Relaxed surfaces of CaTiO3 (Pnma)

Miller indices refer to the conventional cell with roughly a = 5.4 Å, b = 7.6 Å, c = 5.4 Å. A slab's termination, or an adsorbate's site, needn't be the most stable one. Unless it was free, the lattice is the bulk crystal's, which may come from another functional.

A (121) slab (16 Ca, 48 O and 16 Ti atoms), relaxed in r2SCAN:
80
Lattice="7.6461 0 0 -0.1265 10.7967 0 0 0 25.5044" pbc="T T F"
O 3.741 1.69 7.726
O 7.472 9.077 7.741
O 7.518 3.651 7.779
O 3.882 7.08 7.763
O 1.913 5.283 8.313
Ca 1.915 2.804 8.519
Ca 5.651 2.723 8.643
Ca 1.96 8.122 8.645
O 1.892 10.489 8.65
O 5.843 0.331 8.694
Ti 3.833 0.257 8.754
Ti 0.05 5.112 8.771
Ti 3.744 5.644 8.779
Ca 5.794 7.903 8.768
Ti -0.119 10.505 8.751
O 5.733 5.4 8.903
O 0.188 7.019 9.693
O 4.06 9.168 9.741
O 0.43 1.562 9.84
O 3.65 3.751 9.758
O 3.449 6.513 10.331
O 3.684 1.048 10.381
O 0.277 4.314 10.385
O 7.352 9.689 10.366
O 5.806 2.66 11
Ca 1.805 0.045 11.34
Ca 5.707 0.137 11.294
O 5.737 7.643 11.347
Ti 0.012 7.929 11.338
Ti 3.839 8.208 11.323
Ti 0.094 2.566 11.375
Ti 3.908 2.809 11.373
O 1.907 8.49 11.386
Ca 5.955 5.287 11.501
Ca 2.046 5.233 11.634
O 1.987 2.72 11.814
O 7.473 1.089 12.509
O 4.102 4.306 12.471
O 0.305 6.488 12.481
O 4.179 9.591 12.538
O 4.186 1.558 12.995
O 7.353 3.852 12.967
O 3.582 6.955 13.024
O 7.43 9.137 13.033
O 1.9 10.723 13.69
Ca 1.84 8.21 13.87
Ca 5.578 8.156 14.004
Ti 3.919 0.08 14.129
O 1.979 4.953 14.119
Ti -0.021 10.634 14.132
Ca 5.952 2.51 14.211
Ca 2.208 2.601 14.165
Ti 0.048 5.235 14.182
Ti 3.874 5.514 14.166
O 5.796 5.8 14.157
O 5.727 10.783 14.505
O 0.329 1.598 15.123
O 4.181 3.754 15.138
O 3.609 9.129 15.119
O 0.438 6.93 15.173
O 3.582 1.084 15.664
O 0.236 9.692 15.746
O 7.473 4.275 15.764
O 3.698 6.424 15.812
O 5.799 8.043 16.602
Ca 5.739 5.54 16.736
Ti 0.142 7.799 16.725
Ti 3.836 8.331 16.733
O 5.816 2.315 16.811
Ti 0.18 2.389 16.751
Ti 4.005 2.938 16.754
O 1.994 2.954 16.855
Ca 1.926 5.321 16.86
Ca 5.881 10.72 16.862
Ca 1.972 10.639 16.986
O 1.973 8.16 17.191
O 0.004 6.363 17.742
O 4.014 9.792 17.726
O 0.272 0.956 17.779
O 4.061 4.366 17.763

A (001) slab (8 Ca, 24 O and 8 Ti atoms), relaxed in r2SCAN:
40
Lattice="5.4512 0 0 0 7.6237 0 0 0 25.3084" pbc="T T F"
O 4.447 0.058 7.704
O 4.447 3.754 7.704
O 2.485 5.718 8.197
Ca 0.121 5.718 8.376
Ca 0.151 1.906 8.608
O 2.519 1.906 8.644
Ti 2.966 3.86 8.644
Ti 2.966 7.575 8.644
O 1.032 3.991 9.68
O 1.032 7.444 9.68
O 3.725 4.048 10.274
O 3.725 7.388 10.274
O 5.242 1.906 10.916
Ti 0.083 0.011 11.25
Ti 0.083 3.801 11.25
Ca 2.927 1.906 11.359
Ca 2.527 5.718 11.36
O 0.052 5.718 11.646
O 1.538 0.287 12.387
O 1.538 3.525 12.387
O 4.263 0.287 12.921
O 4.263 3.525 12.921
O 2.778 5.718 13.663
Ca 0.201 1.906 13.949
Ca 5.253 5.718 13.949
Ti 2.808 0.011 14.058
Ti 2.808 3.801 14.058
O 2.517 1.906 14.392
O 1 4.048 15.035
O 1 7.388 15.035
O 3.758 3.991 15.629
O 3.758 7.444 15.629
Ca 2.877 1.906 16.7
O 5.245 1.906 16.664
Ti 0.24 3.86 16.664
Ti 0.24 7.575 16.664
Ca 2.846 5.718 16.933
O 5.211 5.718 17.111
O 1.721 0.058 17.605
O 1.721 3.754 17.605

A (100) slab (8 Ca, 24 O and 8 Ti atoms), relaxed in r2SCAN:
40
Lattice="5.3617 0 0 0 7.6237 0 0 0 25.4864" pbc="T T F"
O 1.017 3.927 7.712
O 1.017 7.508 7.712
Ca 0.09 1.906 8.438
O 3.095 5.718 8.378
O 2.56 1.906 8.648
Ti 2.473 3.901 8.691
Ti 2.473 7.535 8.691
Ca 5.311 5.718 8.792
O 4.354 0.241 9.714
O 4.354 3.571 9.714
O 1.666 4.108 10.306
O 1.666 7.327 10.306
Ca 2.72 1.906 11.116
Ti 5.254 0.006 11.318
Ti 5.254 3.806 11.318
O 4.99 5.718 11.265
O 0.431 1.906 11.422
Ca 2.619 5.718 11.725
O 3.815 0.304 12.472
O 3.815 3.508 12.472
O 1.134 4.116 13.015
O 1.134 7.32 13.015
Ca 5.3 1.906 13.762
O 3.111 5.718 14.065
O 2.309 1.906 14.222
Ti 2.574 3.818 14.169
Ti 2.574 7.618 14.169
Ca 0.04 5.718 14.371
O 4.347 0.297 15.18
O 4.347 3.515 15.18
O 1.674 4.053 15.772
O 1.674 7.383 15.772
Ca 2.63 1.906 16.695
Ti 5.154 0.089 16.795
Ti 5.154 3.723 16.795
O 5.241 5.718 16.839
Ca 2.771 5.718 17.049
O 0.414 1.906 17.108
O 3.697 0.116 17.775
O 3.697 3.696 17.775

A (302) slab (28 Ca, 84 O and 28 Ti atoms), relaxed in r2SCAN:
140
Lattice="7.6237 0 0 0 19.4318 0 0 0 25.696" pbc="T T F"
O 1.09 17.643 7.269
O 7.542 14.455 7.522
Ti 7.612 16.371 7.727
Ca 1.879 6.428 7.94
O 5.935 16.924 7.884
O 3.438 4.439 8.045
O 0.305 4.465 8.034
O 5.575 12.574 8.025
Ca 5.736 2.984 8.342
O 1.972 12.922 8.338
Ti 7.528 12.821 8.354
Ca 1.834 2.752 8.533
O 1.935 8.683 8.537
Ti 3.758 12.474 8.549
O 4.126 1.347 8.6
O 7.311 1.393 8.641
Ca 5.77 18.957 8.809
O 0.105 10.837 8.923
O 3.945 6.985 9.093
O 7.5 7.032 9.077
Ti 3.699 8.793 9.242
Ti 0.008 8.931 9.192
O 3.642 10.8 9.157
Ca 1.957 18.242 9.241
O 5.701 9.067 9.365
Ca 5.557 15.174 9.494
O 0.381 16.351 9.558
Ti 3.757 5.01 9.713
Ti 7.618 5.069 9.701
O 3.474 16.354 9.653
O 5.697 4.798 9.771
O 1.892 5.493 10.026
O 7.301 13.354 10.041
O 4.053 13.372 10.083
Ca 1.91 14.714 10.084
O 1.909 1.054 10.182
Ti 3.815 1.316 10.417
Ca 5.761 11.239 10.401
Ti 0.01 1.321 10.504
O 0.278 3.329 10.496
O 3.505 3.295 10.51
O 7.295 18.833 10.581
O 4.139 18.851 10.584
Ca 1.792 10.993 10.74
O 5.7 1.64 10.819
Ca 5.692 7.31 10.985
O 3.38 8.855 11.031
O 0.388 8.959 10.984
O 5.718 16.624 11.246
Ti 3.817 17.052 11.307
Ti 0 17.098 11.427
O 1.892 17.478 11.544
Ca 1.851 7.16 11.598
O 4.06 5.84 11.689
O 7.338 5.881 11.679
O 1.889 13.018 11.736
Ca 5.713 3.655 11.899
O 4.126 11.321 12.126
O 7.334 11.353 12.106
O 0.323 15.227 12.063
O 3.492 15.208 12.108
Ca 1.867 3.387 12.229
Ti 0 13.36 12.202
Ti 3.761 13.354 12.196
O 5.702 13.572 12.357
O 0.298 1.407 12.478
O 3.504 1.402 12.535
O 5.732 9.119 12.626
Ca 5.698 19.378 12.583
Ti 7.526 9.538 12.845
Ti 3.714 9.595 12.851
O 1.92 10.015 13.07
Ca 1.886 19.187 13.113
O 4.109 17.726 13.218
O 7.316 17.731 13.161
O 1.89 5.562 13.338
Ti 3.812 5.773 13.493
Ti 7.573 5.779 13.5
Ca 5.679 15.746 13.467
O 4.135 3.906 13.633
O 7.304 3.925 13.588
O 0.314 7.812 13.57
O 3.522 7.78 13.59
Ca 1.901 15.478 13.797
O 5.701 6.116 13.96
O 0.248 13.293 14.007
O 3.526 13.253 14.017
Ca 5.663 11.974 14.098
O 5.704 1.655 14.152
Ti 3.812 2.036 14.269
Ti 0.005 2.082 14.388
O 1.906 2.509 14.449
O 4.2 10.174 14.712
O 7.192 10.278 14.665
Ca 1.88 11.824 14.711
O 1.888 17.493 14.877
Ca 5.604 8.14 14.956
O 0.327 0.282 15.112
O 3.484 0.3 15.115
O 4.09 15.804 15.2
O 7.317 15.839 15.186
Ti 3.822 17.812 15.192
Ca 1.949 7.894 15.295
Ti 0.003 17.817 15.279
O 5.72 18.079 15.514
Ca 5.722 4.419 15.612
O 0.241 5.761 15.613
O 3.489 5.779 15.655
O 5.704 13.641 15.67
O 1.886 14.335 15.925
O 7.286 2.779 16.043
Ti 3.806 14.064 15.995
Ti 7.569 14.124 15.983
O 4.192 2.782 16.138
Ca 1.745 3.959 16.202
O 1.889 10.067 16.331
Ca 5.769 0.892 16.455
O 7.454 8.333 16.538
Ti 3.819 10.202 16.504
Ti 7.511 10.34 16.454
O 0.133 12.148 16.603
O 3.688 12.102 16.619
O 3.917 8.296 16.773
Ca 1.958 0.176 16.886
Ti 7.57 6.659 17.147
O 3.499 17.74 17.055
O 0.314 17.786 17.096
O 5.747 10.45 17.159
Ca 5.646 16.381 17.163
Ti 3.716 6.312 17.342
O 5.784 6.211 17.358
Ca 1.924 16.149 17.354
O 1.764 6.559 17.671
O 4.117 14.668 17.662
O 7.25 14.694 17.651
O 2.123 2.209 17.812
Ca 5.691 12.705 17.756
Ti 3.8 2.762 17.969
O 3.73 4.679 18.174
O 4.901 1.49 18.427

A (120) slab (16 Ca, 48 O and 16 Ti atoms), relaxed in r2SCAN:
80
Lattice="5.3617 0 0 0 13.3034 0 0 0 27.2619" pbc="T T F"
O 2.209 5.768 7.14
O 2.926 12.34 7.082
Ca 2.708 10.336 8.004
O 4.908 3.601 8.225
Ca 2.638 3.796 8.152
Ti 2.755 0.215 8.332
O 3.981 8.201 8.273
O 0.465 10.302 8.315
Ti 2.686 6.867 8.37
O 1.627 1.703 8.487
O 4.362 0.796 9.017
O 1.274 7.684 9.237
Ti 0.024 2.426 9.411
Ti 5.271 9.076 9.461
O 3.15 5.634 9.652
Ca 0.002 12.111 9.799
O 2.265 12.454 9.751
Ca 0.053 5.691 9.939
O 3.795 10.186 10.077
O 1.221 3.738 10.304
O 3.873 3.075 10.639
O 1.13 10.048 10.879
O 4.837 7.743 11.206
Ca 2.777 1.082 11.271
O 0.467 1.214 11.316
Ti 2.703 4.433 11.325
Ca 2.521 8.044 11.437
Ti 2.662 11.101 11.382
O 4.204 12.309 11.758
O 1.512 5.98 11.908
O 4.235 5.269 12.207
O 1.541 12.244 12.457
Ca 5.329 3.223 12.664
Ti 5.296 6.826 12.744
Ti 0.048 0.151 12.764
O 3.1 9.967 12.762
O 2.271 3.486 12.854
Ca 0.026 10.27 12.999
O 3.896 1.264 13.28
O 1.088 8.233 13.471
O 3.769 7.5 13.791
O 1.215 1.166 13.982
Ca 2.707 5.464 14.263
O 4.952 12.248 14.408
Ti 2.729 2.279 14.498
O 0.419 5.767 14.5
Ti 2.615 8.908 14.518
Ca 2.648 12.51 14.598
O 4.222 3.49 14.805
O 1.554 10.465 15.055
O 4.193 9.754 15.354
O 1.523 3.425 15.504
Ca 5.202 7.69 15.825
O 3.148 1.216 15.946
Ti 5.343 4.633 15.88
Ti 0.023 11.301 15.937
Ca 0.096 1.349 15.991
O 2.156 7.991 16.056
O 3.811 5.686 16.383
O 1.192 12.659 16.623
O 3.902 11.995 16.958
O 1.114 5.548 17.185
Ca 2.734 10.043 17.323
O 4.946 3.28 17.51
Ca 2.683 3.623 17.463
O 0.469 10.1 17.61
Ti 2.59 6.658 17.801
Ti 2.705 0.005 17.851
O 3.955 8.05 18.025
O 1.681 1.634 18.245
O 4.308 0.728 18.775
Ti 0.075 2.216 18.93
O 3.146 5.432 18.947
Ti 0.005 8.867 18.892
O 1.3 7.533 18.989
O 2.227 12.133 19.037
Ca 5.319 11.938 19.109
Ca 0.027 5.398 19.258
O 4.89 9.966 20.122
O 0.245 3.394 20.18

A (140) slab (24 Ca, 72 O and 24 Ti atoms), relaxed in r2SCAN:
120
Lattice="5.3617 0 0 0 23.099 0 0 0 25.3789" pbc="T T F"
O 2.27 11.599 7.144
O 2.917 23.078 7.15
O 1.295 2.812 7.692
O 3.045 7.341 7.72
O 4.334 14.052 7.708
O 2.359 18.999 7.769
Ti 2.622 1.503 7.926
Ca 5.313 7.377 7.946
Ti 2.776 13.04 7.951
Ca 0.104 18.702 7.973
O 4.156 2.329 8.515
O 4.02 16.81 8.486
Ca 2.627 21.243 8.463
O 5.014 9.574 8.596
Ca 2.702 9.867 8.616
O 1.445 14.154 8.602
O 0.301 21.198 8.633
Ti 0.105 3.818 8.717
O 1.053 5.504 8.705
Ti 5.221 15.372 8.709
O 3.874 4.931 9.188
Ti 2.697 6.461 9.216
O 1.191 16.826 9.197
Ti 2.718 18.053 9.255
O 3.192 12.216 9.541
Ca 5.25 0.454 9.551
O 2.134 0.887 9.59
Ca 0.081 12.442 9.718
O 1.527 8.02 9.803
O 4.196 19.186 9.759
O 4.227 7.473 10.161
Ti 0.008 9.091 10.307
O 1.467 19.348 10.302
O 0.511 3.385 10.403
O 4.829 14.795 10.353
Ti 0.014 20.638 10.353
O 3.749 21.848 10.446
Ca 2.821 3.146 10.488
O 1.196 10.643 10.605
Ca 2.507 15.013 10.559
O 3.845 10.06 11.11
Ca 5.306 5.696 11.158
O 1.085 21.991 11.238
O 2.269 5.836 11.331
O 3.087 17.206 11.257
Ca 0.057 17.633 11.314
Ti 2.688 0.046 11.437
O 4.207 1.311 11.425
Ti 2.678 11.559 11.419
O 1.492 13.203 11.559
Ca 2.746 8.186 12.006
O 4.231 12.608 12.058
O 1.534 1.412 12.216
O 4.923 19.872 12.242
Ca 2.616 20.157 12.208
O 3.948 3.9 12.328
O 0.433 8.527 12.32
Ti 0.013 2.585 12.383
Ti 0.003 14.14 12.393
O 1.073 15.787 12.408
Ti 2.694 5.247 12.996
O 3.754 15.144 12.971
Ti 2.684 16.791 12.986
O 1.267 3.931 13.051
O 2.242 11.059 13.137
O 3.114 22.404 13.059
O 4.215 6.42 13.163
Ca 5.296 10.774 13.17
O 1.55 18.323 13.321
Ca 0.065 22.745 13.373
O 4.173 17.728 13.82
Ti 0.007 7.786 13.942
O 4.949 1.995 14.048
O 1.526 6.521 13.954
Ti 5.358 19.372 13.96
O 3.766 8.939 14.141
Ca 2.738 13.298 14.065
O 0.406 13.725 14.122
Ca 2.625 2.135 14.221
O 1.164 20.871 14.269
Ca 5.188 15.918 14.82
O 3.877 20.288 14.774
Ca 0.14 4.686 14.891
O 1.068 9.083 14.933
O 3.192 4.447 14.976
Ti 2.695 10.293 15.026
O 2.148 16.136 15.026
O 4.148 11.583 15.077
Ti 2.689 21.84 15.072
O 1.546 0.359 15.218
O 1.515 11.744 15.62
O 4.208 22.911 15.576
Ca 2.762 18.489 15.661
O 4.814 6.945 15.789
Ca 2.569 7.377 15.828
O 0.511 18.715 15.838
Ti 0.037 12.878 16.124
Ti 0.016 1.371 16.163
O 1.193 2.901 16.191
O 3.872 14.104 16.182
O 3.734 2.328 16.674
Ti 2.786 4.014 16.662
O 2.982 9.732 16.746
Ti 2.54 15.559 16.67
O 4.126 16.776 16.777
Ca 0.022 21.063 16.763
O 2.333 21.356 16.783
O 1.475 5.503 16.864
Ca 5.308 9.688 16.916
O 1.339 14.121 16.893
Ca 2.632 0.455 17.433
Ca 2.785 12.229 17.406
Ti 0.096 17.89 17.428
Ti 5.303 6.329 17.452
O 5.04 11.932 17.61
O 0.364 0.49 17.659
O 3.976 5.02 17.687
O 1.653 16.878 17.671
O 0.236 7.853 18.229
O 4.951 19.332 18.235

A (130) slab (20 Ca, 60 O and 20 Ti atoms), relaxed in r2SCAN:
100
Lattice="5.3617 0 0 0 18.0432 0 0 0 26.6237" pbc="T T F"
O 2.915 17.659 7.302
O 0.434 8.634 7.421
O 5.008 4.46 7.608
Ca 2.763 4.56 7.788
O 1.686 2.57 8.21
O 3.733 10.999 8.235
Ti 2.795 1.044 8.272
Ti 5.3 9.995 8.36
Ca 2.725 15.773 8.517
O 0.451 15.89 8.718
O 4.417 1.738 8.754
O 3.06 6.601 8.769
Ca 0.006 6.799 8.758
Ti 0.067 3.439 9.005
O 1.268 11.03 9.105
O 4.023 13.704 9.236
Ti 2.841 12.248 9.339
O 1.191 4.874 9.706
O 2.305 0.286 9.883
O 4.914 9.008 9.884
Ca 0.027 17.94 9.902
O 3.843 4.237 9.996
Ca 2.641 9.208 10.041
O 1.459 13.573 10.014
Ti 0.018 14.849 10.074
Ti 2.741 5.835 10.426
O 3.831 16.079 10.528
O 1.562 7.37 10.913
O 3.242 11.532 10.921
O 0.455 2.536 11.01
Ca 2.759 2.458 11.062
Ca 0.194 11.738 11.138
O 4.297 6.728 11.265
O 1.177 16.122 11.296
Ti 2.709 17.27 11.591
Ti 0.039 8.25 11.673
O 4.263 0.404 11.821
O 1.216 9.844 11.943
Ca 0.023 4.734 11.986
O 4.944 13.88 12.056
Ca 2.618 14.22 12.05
O 2.333 5.061 12.219
O 3.833 9.19 12.404
O 1.615 0.498 12.536
Ti 0.067 1.72 12.685
Ti 2.687 10.673 12.9
O 3.941 2.929 12.991
O 1.61 12.322 13.053
O 3.153 16.296 13.182
Ca 2.769 7.225 13.267
O 0.472 7.657 13.441
Ca 0.088 16.727 13.357
O 1.26 2.98 13.633
O 4.291 11.631 13.571
Ti 0.006 13.279 13.724
Ti 2.748 4.189 13.939
O 4.296 5.411 14.087
O 1.152 14.763 14.22
O 5.014 0.849 14.405
Ca 2.704 1.176 14.637
Ca 5.299 9.733 14.573
O 2.263 10.073 14.568
O 3.897 14.108 14.681
O 1.583 5.505 14.803
Ti 0.028 6.682 15.032
Ti 2.72 15.703 14.951
O 3.858 7.83 15.328
O 1.616 17.225 15.359
Ca 2.875 12.214 15.486
O 3.136 3.374 15.613
Ca 0.078 3.451 15.562
O 0.562 12.421 15.703
O 4.243 16.583 15.71
O 1.15 7.873 16.096
Ti 0.06 0.075 16.198
Ti 2.699 9.103 16.55
O 1.162 1.672 16.627
O 4.14 10.379 16.609
Ca 5.322 14.744 16.582
O 4.985 5.624 16.741
Ca 2.708 6.012 16.722
O 2.233 14.945 16.739
O 3.872 1.035 16.917
Ti 0.16 11.705 17.284
O 1.342 10.248 17.387
O 3.949 12.922 17.519
Ti 2.748 2.47 17.619
O 1.736 4.172 17.869
O 3.132 8.062 17.906
Ca 2.687 17.153 17.865
O 0.379 17.351 17.855
Ca 0.044 8.179 18.107
Ti 2.619 13.957 18.264
O 4.367 3.34 18.414
Ti 0.114 4.865 18.352
O 1.053 12.953 18.388
Ca 0.082 1.349 18.836
O 2.327 1.449 19.015
O 3.115 15.318 19.202
O 0.234 6.293 19.321

A (230) slab (24 Ca, 72 O and 24 Ti atoms), relaxed in r2SCAN:
120
Lattice="5.3617 0 0 0 22.3589 0 0 0 27.2844" pbc="T T F"
O 2.253 1.185 6.927
O 4.948 20.925 7.488
Ca 2.79 21.363 7.588
O 2.855 7.687 7.871
O 1.811 19.323 8.155
Ti 2.721 2.136 8.273
O 4.039 3.457 8.394
Ca 2.659 5.569 8.468
O 0.42 5.608 8.803
O 2.187 14.21 8.767
Ti 0.296 20.003 8.797
O 1.344 2.925 9.252
Ti 2.698 8.681 9.272
O 3.22 0.772 9.384
O 1.553 10.113 9.639
Ca 2.615 12.167 9.571
Ca 0.095 0.93 9.7
Ti 5.257 4.201 9.729
O 4.89 12.07 9.698
O 1.177 21.341 9.761
O 4.307 9.187 9.997
O 3.832 20.478 9.958
Ti 2.675 15.149 10.117
Ca 2.68 18.49 10.126
O 4.021 16.433 10.208
O 0.352 18.583 10.343
O 3.747 5.173 10.507
Ca 5.314 7.138 10.561
O 2.22 7.464 10.558
Ti 5.337 10.699 10.679
Ti 2.772 21.727 10.826
O 1.302 15.942 11.049
O 4.854 2.645 11.222
O 1.089 4.953 11.289
O 3.087 13.785 11.265
Ca 2.554 2.915 11.501
Ca 0.013 13.842 11.526
Ti 5.249 17.212 11.495
O 1.528 0.839 11.684
O 4.239 0.037 11.85
O 1.146 11.853 11.775
Ti 2.605 5.921 11.932
O 3.785 11.157 11.975
Ca 5.298 20.298 12.017
O 2.237 20.539 12.185
O 3.806 18.222 12.254
Ca 2.679 9.125 12.366
O 0.377 9.268 12.38
O 4.125 7.059 12.52
Ti 5.339 1.501 12.626
Ti 2.652 12.437 12.827
O 1.139 18.046 12.886
O 4.857 15.759 12.987
O 3.072 4.589 13.127
O 1.477 6.895 13.172
Ca 2.561 16.054 13.337
Ca 5.361 4.844 13.418
O 1.526 13.946 13.537
O 1.062 2.771 13.57
Ti 2.63 19.095 13.572
O 3.743 1.998 13.714
Ti 5.311 8.032 13.712
O 4.207 13.182 13.748
Ca 5.242 11.074 13.947
Ca 2.68 22.284 13.866
O 4.158 20.232 14.112
O 0.391 0.179 14.158
O 2.176 11.368 14.297
O 3.819 9.081 14.398
Ti 5.333 14.69 14.458
Ti 2.658 3.268 14.659
O 1.445 20.069 14.764
O 3.057 17.859 14.904
Ca 5.36 18.003 14.919
O 1.125 8.905 15.03
O 4.918 6.589 15.1
Ca 2.617 6.829 15.268
O 1.105 15.971 15.309
O 1.558 4.731 15.435
Ti 5.286 21.207 15.352
O 3.827 15.275 15.51
O 4.209 3.93 15.6
Ca 5.235 1.854 15.784
Ti 2.568 9.916 15.79
Ca 2.694 13.285 15.758
O 0.407 13.342 16.019
O 3.769 22.174 15.995
O 2.174 2.124 16.063
O 3.983 11.186 16.236
Ti 0.091 5.401 16.458
Ti 2.656 16.429 16.605
O 4.901 19.664 16.726
Ca 2.633 19.989 16.724
O 1.066 21.954 16.778
O 3.033 8.544 16.942
O 1.341 10.694 17.076
Ca -0.001 8.638 17.159
Ti 5.356 11.979 17.167
O 1.151 6.65 17.326
O 1.626 17.94 17.288
O 3.858 5.787 17.523
Ti 2.576 0.568 17.556
Ca 2.776 3.839 17.584
O 2.209 15.058 17.587
O 4.234 17.014 17.645
Ca 5.296 14.961 17.713
O 0.539 3.996 17.9
O 4.025 1.844 18.033
Ti 0.017 18.447 18.013
Ti 2.977 7.124 18.487
O 4.868 12.918 18.518
O 3.101 21.519 18.481
Ca 5.34 21.559 18.817
O 1.358 1.311 18.891
Ti 0.04 2.632 19.012
O 4.492 7.804 19.129
O 0.174 19.44 19.413
Ca 0.109 5.764 19.697
O 2.267 6.203 19.796
O 4.933 3.584 20.357
